Relaxed surfaces of MgMnGe (P4/nmm)

Miller indices refer to the conventional cell with roughly a = 4.0 Å, c = 6.6 Å. A slab's termination, or an adsorbate's site, needn't be the most stable one. Unless it was free, the lattice is the bulk crystal's, which may come from another functional.

A (001) slab (4 Ge, 4 Mg and 4 Mn atoms), relaxed in RPBE:
12
Lattice="4.0234 0 0 0 4.0234 0 0 0 25.3075" pbc="T T F"
Mg 1.006 1.006 7.277
Ge 3.018 3.018 7.685
Mn 3.018 1.006 9.353
Mn 1.006 3.018 9.354
Ge 1.006 1.006 10.953
Mg 3.018 3.018 11.561
Mg 1.006 1.006 13.747
Ge 3.018 3.018 14.354
Mn 3.018 1.006 15.954
Mn 1.006 3.018 15.954
Ge 1.006 1.006 17.622
Mg 3.018 3.018 18.031

A (001) slab with N added as an adsorbate (8 Ge, 8 Mg, 8 Mn and 1 N atoms, net moment 0.5 μB), relaxed in RPBE with the first 16 atoms held:
25
Lattice="4.0234 4.0234 0 -4.0234 4.0234 0 0 0 25.3075" pbc="T T F"
Mg 1.006 1.006 6.027
Mg 1.006 5.029 6.027
Ge -1.006 3.018 6.435
Ge 3.018 3.018 6.435
Mn -1.006 1.006 8.103
Mn -3.018 3.018 8.104
Mn 1.006 3.018 8.104
Mn -1.006 5.029 8.103
Ge 1.006 1.006 9.703
Ge 1.006 5.029 9.703
Mg -1.006 3.018 10.311
Mg 3.018 3.018 10.311
Mg 1.006 1.006 12.497
Mg 1.006 5.029 12.497
Ge -1.006 3.018 13.104
Ge 3.018 3.018 13.104
Mn 1.006 2.948 14.587
Mn -0.996 5.029 14.71
Mn 3.007 5.029 14.71
Mn -3.018 3.036 14.945
Ge 1.006 4.747 16.343
Ge 1.006 1.25 16.461
N -3.018 3.394 16.921
Mg -1.019 2.954 16.992
Mg -0.993 6.978 16.992

A (001) slab (8 Ge, 8 Mg and 8 Mn atoms), relaxed in RPBE with the first 16 atoms held:
24
Lattice="4.0234 4.0234 0 -4.0234 4.0234 0 0 0 25.3075" pbc="T T F"
Mg 1.006 1.006 6.027
Mg 1.006 5.029 6.027
Ge -1.006 3.018 6.435
Ge 3.018 3.018 6.435
Mn -1.006 1.006 8.103
Mn -3.018 3.018 8.104
Mn 1.006 3.018 8.104
Mn -1.006 5.029 8.103
Ge 1.006 1.006 9.703
Ge 1.006 5.029 9.703
Mg -1.006 3.018 10.311
Mg 3.018 3.018 10.311
Mg 1.006 1.006 12.497
Mg 1.006 5.029 12.497
Ge -1.006 3.018 13.104
Ge 3.018 3.018 13.104
Mn -1.003 1.006 14.703
Mn -3.018 3.019 14.704
Mn 1.006 3.011 14.699
Mn -1.008 5.03 14.703
Ge 1.006 1.01 16.378
Ge 1.006 5.023 16.362
Mg -1.008 3.016 16.783
Mg -1.003 7.039 16.783

A (001) slab (4 Ge, 4 Mg and 4 Mn atoms), relaxed in r2SCAN:
12
Lattice="4.0119 0 0 0 4.0119 0 0 0 25.2739" pbc="T T F"
Mg 1.003 1.003 7.278
Ge 3.009 3.009 7.692
Mn 3.009 1.003 9.36
Mn 1.003 3.009 9.36
Ge 1.003 1.003 10.969
Mg 3.009 3.009 11.573
Mg 1.003 1.003 13.701
Ge 3.009 3.009 14.305
Mn 3.009 1.003 15.914
Mn 1.003 3.009 15.914
Ge 1.003 1.003 17.582
Mg 3.009 3.009 17.995
